Relaxed structures: Fm-3m BaSe(100) on I-4 Cu2ZnSnS4(001)

5 cells of BaSe(100) on 4 of Cu2ZnSnS4(001), with [031] along [010]; the film is strained by +3.3% and +3.3% in the plane and −0.9% along its normal. The learned potential PET-MAD placed the film on the substrate, for up to three pairs of terminations. DFT then relaxed up to 6 Å on each side of the interface, with the rest of the substrate held and the rest of the film rigid, and the same atoms of each slab alone.

The interface (30 Ba, 40 Cu, 80 S, 30 Se, 20 Sn and 20 Zn atoms), relaxed in r2SCAN+rVV10:
220
Lattice="0 10.7916 0 -10.7916 0 0 0 0 60.48" pbc="T T F"
Sn -2.011 4.812 7.864
Sn -7.406 10.207 7.864
Cu -0.123 2.827 8.783
Cu -5.519 8.223 8.783
S -1.452 1.192 8.983
S -9.342 4.235 8.982
S -6.848 6.588 8.983
S -3.946 9.631 8.982
S -6.6 1.425 9.065
S -4.053 4.078 9.083
S -1.204 6.821 9.065
S -9.449 9.474 9.083
Zn -2.779 2.567 10.238
Zn -8.119 2.724 10.154
Zn -8.175 7.963 10.238
Zn -2.723 8.12 10.154
Cu -10.753 0.103 10.254
Cu -0.026 5.345 10.316
Cu -5.357 5.498 10.254
Cu -5.422 10.74 10.316
S -6.769 4.155 11.599
S -1.373 9.551 11.599
S -4.024 1.192 11.689
S -9.345 1.289 11.654
S -1.45 4.073 11.669
S -9.42 6.588 11.689
S -3.949 6.685 11.654
S -6.846 9.469 11.669
Sn -10.785 2.693 12.996
Sn -5.405 2.707 12.979
Cu -8.054 5.356 13.032
Cu -2.689 5.389 13.038
Sn -5.389 8.089 12.996
Sn -0.009 8.102 12.979
Cu -8.085 10.785 13.038
Cu -2.658 10.752 13.032
S -6.823 1.305 14.43
S -1.428 1.305 14.43
S -9.364 4.091 14.43
S -3.968 4.091 14.43
S -6.823 6.701 14.43
S -1.428 6.701 14.43
S -9.364 9.486 14.43
S -3.968 9.486 14.43
Zn -5.396 0 15.729
Zn 0 0 15.729
Cu -8.094 2.698 15.729
Cu -2.698 2.698 15.729
Zn -5.396 5.396 15.729
Zn 0 5.396 15.729
Cu -8.094 8.094 15.729
Cu -2.698 8.094 15.729
S -9.486 1.428 17.029
S -4.091 1.428 17.029
S -6.701 3.968 17.029
S -1.305 3.968 17.029
S -9.486 6.823 17.029
S -4.091 6.823 17.029
S -6.701 9.364 17.029
S -1.305 9.364 17.029
Sn -8.094 0 18.422
Sn -2.698 0 18.422
Cu -5.396 2.698 18.422
Cu 0 2.698 18.422
Sn -8.094 5.396 18.422
Sn -2.698 5.396 18.422
Cu -5.396 8.094 18.422
Cu 0 8.094 18.422
S -6.666 1.393 19.814
S -1.27 1.393 19.814
S -9.521 4.003 19.814
S -4.125 4.003 19.814
S -6.666 6.789 19.814
S -1.27 6.789 19.814
S -9.521 9.399 19.814
S -4.125 9.399 19.814
Cu -5.396 0 21.114
Cu 0 0 21.114
Zn -8.094 2.698 21.114
Zn -2.698 2.698 21.114
Cu -5.396 5.396 21.114
Cu 0 5.396 21.114
Zn -8.094 8.094 21.114
Zn -2.698 8.094 21.114
S -9.399 1.27 22.414
S -4.003 1.27 22.414
S -6.789 4.125 22.414
S -1.393 4.125 22.414
S -9.399 6.666 22.414
S -4.003 6.666 22.414
S -6.789 9.521 22.414
S -1.393 9.521 22.414
Cu -8.094 0 23.806
Cu -2.698 0 23.806
Sn -5.396 2.698 23.806
Sn 0 2.698 23.806
Cu -8.094 5.396 23.806
Cu -2.698 5.396 23.806
Sn -5.396 8.094 23.806
Sn 0 8.094 23.806
S -6.823 1.305 25.199
S -1.428 1.305 25.199
S -9.364 4.091 25.199
S -3.968 4.091 25.199
S -6.823 6.701 25.199
S -1.428 6.701 25.199
S -9.364 9.486 25.199
S -3.968 9.486 25.199
Zn -5.396 0 26.498
Zn 0 0 26.498
Cu -8.094 2.698 26.498
Cu -2.698 2.698 26.498
Zn -5.396 5.396 26.498
Zn 0 5.396 26.498
Cu -8.094 8.094 26.498
Cu -2.698 8.094 26.498
S -9.486 1.428 27.798
S -4.091 1.428 27.798
S -6.701 3.968 27.798
S -1.305 3.968 27.798
S -9.486 6.823 27.798
S -4.091 6.823 27.798
S -6.701 9.364 27.798
S -1.305 9.364 27.798
Cu -0.059 2.633 29.148
Cu -5.324 8.166 29.144
Sn -8.085 0.021 29.246
Cu -5.449 2.641 29.186
Sn -8.107 5.382 29.198
Sn -2.684 5.421 29.2
Cu -10.761 8.115 29.221
Sn -2.718 10.77 29.19
S -6.66 6.888 30.45
S -9.555 3.912 30.488
S -4.325 4.157 30.503
S -1.367 1.433 30.577
S -1.118 6.67 30.624
S -4.095 9.37 30.627
S -6.692 1.442 30.671
S -9.553 9.439 30.659
Zn -2.962 2.88 31.727
Zn -2.533 8.069 31.806
Cu -5.6 5.492 31.932
Zn -8.121 7.996 31.868
Cu -5.468 10.755 31.936
Cu -10.789 0.156 32.038
Zn -8.168 2.822 32.016
Cu -0.054 5.101 32.019
S -9.027 6.167 33.044
S -4.246 1.476 33.145
S -3.742 6.505 33.138
S -7.366 4.794 33.198
S -6.768 9.323 33.246
S -9.384 1.394 33.326
S -1.431 3.668 33.27
S -1.225 9.383 33.268
Sn -1.923 0.997 33.756
Cu -1.817 5.752 34.134
Sn -4.482 8.649 34.248
Cu -8.521 10.366 34.21
Ba -3.911 4.353 36.064
Ba -8.113 6.549 36.067
Ba -6.01 0.279 36.225
Ba -10.045 2.453 36.155
Se -0.66 5.627 36.24
Se -2.357 1.145 36.335
Ba -1.471 8.708 36.367
Se -9.141 9.796 36.415
Se -6.937 3.304 36.459
Se -5.035 7.463 36.551
Se -5.872 0.139 39.519
Se -10.249 2.321 39.533
Se -3.748 4.419 39.483
Ba -0.553 5.523 39.539
Se -8.137 6.612 39.52
Ba -2.653 1.236 39.612
Ba -7.004 3.412 39.592
Ba -4.881 7.679 39.643
Se -1.623 8.789 39.587
Ba -9.136 9.862 39.577
Ba -5.927 0.141 42.837
Se -2.689 1.22 42.837
Ba -10.243 2.3 42.837
Se -7.006 3.379 42.837
Ba -3.768 4.458 42.837
Se -0.531 5.537 42.837
Ba -8.085 6.616 42.837
Se -4.847 7.695 42.837
Ba -1.61 8.774 42.837
Se -9.164 9.854 42.837
Se -5.927 0.141 46.111
Ba -2.689 1.22 46.111
Se -10.243 2.3 46.111
Ba -7.006 3.379 46.111
Se -3.768 4.458 46.111
Ba -0.531 5.537 46.111
Se -8.085 6.616 46.111
Ba -4.847 7.695 46.111
Se -1.61 8.774 46.111
Ba -9.164 9.854 46.111
Ba -5.932 0.141 49.401
Se -2.687 1.217 49.394
Ba -10.249 2.3 49.401
Se -7.003 3.376 49.394
Ba -3.774 4.458 49.401
Se -0.528 5.534 49.394
Ba -8.09 6.616 49.401
Se -4.845 7.692 49.394
Ba -1.615 8.775 49.401
Se -9.162 9.851 49.394
Se -5.927 0.135 52.616
Ba -2.69 1.213 52.586
Se -10.243 2.293 52.616
Ba -7.007 3.371 52.586
Se -3.768 4.451 52.616
Ba -0.532 5.53 52.586
Se -8.085 6.61 52.616
Ba -4.849 7.688 52.586
Se -1.61 8.768 52.616
Ba -9.165 9.846 52.586

The strained slab of Fm-3m BaSe(100) alone (30 Ba and 30 Se atoms), relaxed in r2SCAN+rVV10:
60
Lattice="0 10.7916 0 -10.7916 0 0 0 0 30.24" pbc="T T F"
Ba -6.079 0.168 7.007
Se -2.842 1.247 6.974
Ba -10.396 2.325 7.008
Se -7.16 3.408 6.974
Ba -3.917 4.482 7.008
Se -0.686 5.562 6.975
Ba -8.228 6.638 7.007
Se -4.999 7.72 6.974
Ba -1.758 8.798 7.006
Se -9.315 9.881 6.974
Se -6.079 0.171 10.202
Ba -2.84 1.248 10.195
Se -10.394 2.332 10.204
Ba -7.156 3.405 10.196
Se -3.92 4.486 10.203
Ba -0.68 5.566 10.194
Se -8.235 6.647 10.204
Ba -4.998 7.723 10.194
Se -1.76 8.805 10.203
Ba -9.314 9.881 10.194
Ba -6.077 0.17 13.488
Se -2.839 1.25 13.488
Ba -10.393 2.329 13.488
Se -7.156 3.408 13.488
Ba -3.918 4.487 13.488
Se -0.681 5.566 13.488
Ba -8.235 6.645 13.488
Se -4.997 7.725 13.488
Ba -1.76 8.804 13.488
Se -9.314 9.883 13.488
Se -6.077 0.17 16.761
Ba -2.839 1.25 16.761
Se -10.393 2.329 16.761
Ba -7.156 3.408 16.761
Se -3.918 4.487 16.761
Ba -0.681 5.566 16.761
Se -8.235 6.645 16.761
Ba -4.997 7.725 16.761
Se -1.76 8.804 16.761
Ba -9.314 9.883 16.761
Se -2.837 1.246 20.045
Se -7.153 3.405 20.045
Se -0.678 5.563 20.045
Se -4.995 7.721 20.045
Se -9.312 9.88 20.045
Ba -6.082 0.171 20.052
Ba -10.399 2.329 20.052
Ba -3.924 4.487 20.052
Ba -8.24 6.646 20.052
Ba -1.765 8.804 20.052
Ba -2.841 1.242 23.237
Ba -7.157 3.401 23.237
Ba -0.682 5.559 23.237
Ba -4.999 7.717 23.237
Ba -9.316 9.876 23.237
Se -6.077 0.164 23.266
Se -10.393 2.322 23.266
Se -3.918 4.48 23.266
Se -8.235 6.639 23.266
Se -1.76 8.797 23.266

The interface (30 Ba, 40 Cu, 80 S, 30 Se, 20 Sn and 20 Zn atoms), relaxed in r2SCAN+rVV10:
220
Lattice="0 10.7916 0 -10.7916 0 0 0 0 57.6" pbc="T T F"
Cu -8.123 2.717 6.533
Cu -2.728 8.113 6.533
Zn -5.363 5.356 6.705
Zn -10.758 10.752 6.705
S -4.12 1.39 7.088
S -1.291 3.991 7.093
S -9.515 6.786 7.088
S -6.687 9.386 7.093
S -9.485 1.464 7.488
S -6.708 3.915 7.484
S -4.09 6.86 7.488
S -1.312 9.31 7.484
Sn -2.937 0.2 8.67
Cu -5.159 2.522 8.702
Cu -0.228 2.874 8.705
Sn -2.445 5.202 8.68
Sn -8.333 5.595 8.67
Cu -10.554 7.917 8.702
Cu -5.623 8.27 8.705
Sn -7.841 10.598 8.68
S -6.633 1.398 10.08
S -1.304 1.371 10.076
S -9.545 4.002 10.074
S -4.093 4.032 10.072
S -6.7 6.767 10.076
S -1.238 6.794 10.08
S -9.489 9.428 10.072
S -4.149 9.398 10.074
Cu -0.005 0.002 11.365
Zn -8.094 2.699 11.354
Zn -2.701 2.701 11.382
Cu -5.401 5.397 11.365
Cu 0.001 5.392 11.397
Zn -8.097 8.097 11.382
Zn -2.698 8.095 11.354
Cu -5.395 10.788 11.397
S -9.399 1.27 12.673
S -4.003 1.27 12.673
S -6.789 4.125 12.673
S -1.393 4.125 12.673
S -9.399 6.666 12.673
S -4.003 6.666 12.673
S -6.789 9.521 12.673
S -1.393 9.521 12.673
Cu -8.094 0 14.065
Cu -2.698 0 14.065
Sn -5.396 2.698 14.065
Sn 0 2.698 14.065
Cu -8.094 5.396 14.065
Cu -2.698 5.396 14.065
Sn -5.396 8.094 14.065
Sn 0 8.094 14.065
S -6.823 1.305 15.458
S -1.428 1.305 15.458
S -9.364 4.091 15.458
S -3.968 4.091 15.458
S -6.823 6.701 15.458
S -1.428 6.701 15.458
S -9.364 9.486 15.458
S -3.968 9.486 15.458
Zn -5.396 0 16.757
Zn 0 0 16.757
Cu -8.094 2.698 16.757
Cu -2.698 2.698 16.757
Zn -5.396 5.396 16.757
Zn 0 5.396 16.757
Cu -8.094 8.094 16.757
Cu -2.698 8.094 16.757
S -9.486 1.428 18.057
S -4.091 1.428 18.057
S -6.701 3.968 18.057
S -1.305 3.968 18.057
S -9.486 6.823 18.057
S -4.091 6.823 18.057
S -6.701 9.364 18.057
S -1.305 9.364 18.057
Sn -8.094 0 19.45
Sn -2.698 0 19.45
Cu -5.396 2.698 19.45
Cu 0 2.698 19.45
Sn -8.094 5.396 19.45
Sn -2.698 5.396 19.45
Cu -5.396 8.094 19.45
Cu 0 8.094 19.45
S -6.666 1.393 20.842
S -1.27 1.393 20.842
S -9.521 4.003 20.842
S -4.125 4.003 20.842
S -6.666 6.789 20.842
S -1.27 6.789 20.842
S -9.521 9.399 20.842
S -4.125 9.399 20.842
Cu -5.396 0 22.142
Cu 0 0 22.142
Zn -8.094 2.698 22.142
Zn -2.698 2.698 22.142
Cu -5.396 5.396 22.142
Cu 0 5.396 22.142
Zn -8.094 8.094 22.142
Zn -2.698 8.094 22.142
S -9.399 1.27 23.442
S -4.003 1.27 23.442
S -6.789 4.125 23.442
S -1.393 4.125 23.442
S -9.399 6.666 23.442
S -4.003 6.666 23.442
S -6.789 9.521 23.442
S -1.393 9.521 23.442
Cu -8.094 0 24.834
Cu -2.698 0 24.834
Sn -5.396 2.698 24.834
Sn 0 2.698 24.834
Cu -8.094 5.396 24.834
Cu -2.698 5.396 24.834
Sn -5.396 8.094 24.834
Sn 0 8.094 24.834
S -6.823 1.305 26.226
S -1.428 1.305 26.226
S -9.364 4.091 26.226
S -3.968 4.091 26.226
S -6.823 6.701 26.226
S -1.428 6.701 26.226
S -9.364 9.486 26.226
S -3.968 9.486 26.226
Cu -8.218 2.59 27.526
Cu -2.674 2.716 27.525
Zn -10.786 5.397 27.528
Zn -5.39 5.406 27.489
Cu -8.118 8.075 27.531
Cu -2.583 8.194 27.524
Zn -5.403 10.784 27.527
Zn -0.004 10.787 27.563
S -6.706 3.89 28.654
S -4.105 6.929 28.679
S -4.039 1.383 28.787
S -1.297 3.978 28.848
S -6.756 9.398 28.81
S -9.477 6.799 28.864
S -9.564 1.425 28.955
S -1.242 9.361 28.953
Cu -5.461 2.578 30.074
Sn -7.976 5.308 30.115
Sn -2.795 5.479 30.076
Cu -5.329 8.233 30.142
Sn -2.687 0.037 30.301
Sn -8.117 10.757 30.306
Cu -10.789 2.847 30.405
Cu -0.022 7.921 30.39
S -4.374 4.152 31.306
S -6.473 6.706 31.392
Cu -10.774 5.404 31.543
S -6.745 1.463 31.588
S -4.029 9.357 31.649
S -9.219 3.958 31.722
S -1.583 6.803 31.718
S -1.398 1.54 31.793
S -9.471 9.275 31.768
Zn -2.815 3.174 32.55
Zn -8.171 7.564 32.562
Cu -5.46 10.75 32.597
Ba -6.863 3.067 34.41
Ba -4.377 7.553 34.375
Se -3.286 3.972 34.749
Ba -0.202 5.333 34.792
Se -7.912 6.664 34.752
Ba -2.275 0.737 34.863
Se -9.97 2.158 34.899
Se -1.253 8.492 34.917
Ba -9 9.88 34.915
Se -5.651 10.67 34.924
Se -6.684 3.201 37.893
Se -4.54 7.424 37.892
Ba -3.476 4.206 38.017
Se -0.214 5.319 38.038
Ba -7.742 6.427 38.02
Se -2.384 0.98 38.071
Ba -9.915 2.13 38.071
Ba -1.327 8.505 38.078
Se -8.848 9.651 38.098
Ba -5.614 10.708 38.063
Ba -2.376 0.999 41.309
Se -9.93 2.078 41.309
Ba -6.692 3.157 41.309
Se -3.455 4.236 41.309
Ba -0.217 5.316 41.309
Se -7.771 6.395 41.309
Ba -4.534 7.474 41.309
Se -1.296 8.553 41.309
Ba -8.851 9.632 41.309
Se -5.613 10.711 41.309
Se -2.376 0.999 44.582
Ba -9.93 2.078 44.582
Se -6.692 3.157 44.582
Ba -3.455 4.236 44.582
Se -0.217 5.316 44.582
Ba -7.771 6.395 44.582
Se -4.534 7.474 44.582
Ba -1.296 8.553 44.582
Se -8.851 9.632 44.582
Ba -5.613 10.711 44.582
Ba -2.381 0.999 47.872
Se -9.927 2.075 47.865
Ba -6.697 3.157 47.872
Se -3.452 4.233 47.865
Ba -0.223 5.316 47.872
Se -7.769 6.392 47.865
Ba -4.539 7.474 47.872
Se -1.294 8.55 47.865
Ba -8.856 9.632 47.872
Se -5.611 10.708 47.865
Se -2.376 0.992 51.087
Ba -9.931 2.071 51.057
Se -6.692 3.151 51.087
Ba -3.456 4.229 51.057
Se -0.217 5.309 51.087
Ba -7.773 6.387 51.057
Se -4.534 7.467 51.087
Ba -1.298 8.546 51.057
Se -8.851 9.626 51.087
Ba -5.614 10.704 51.057
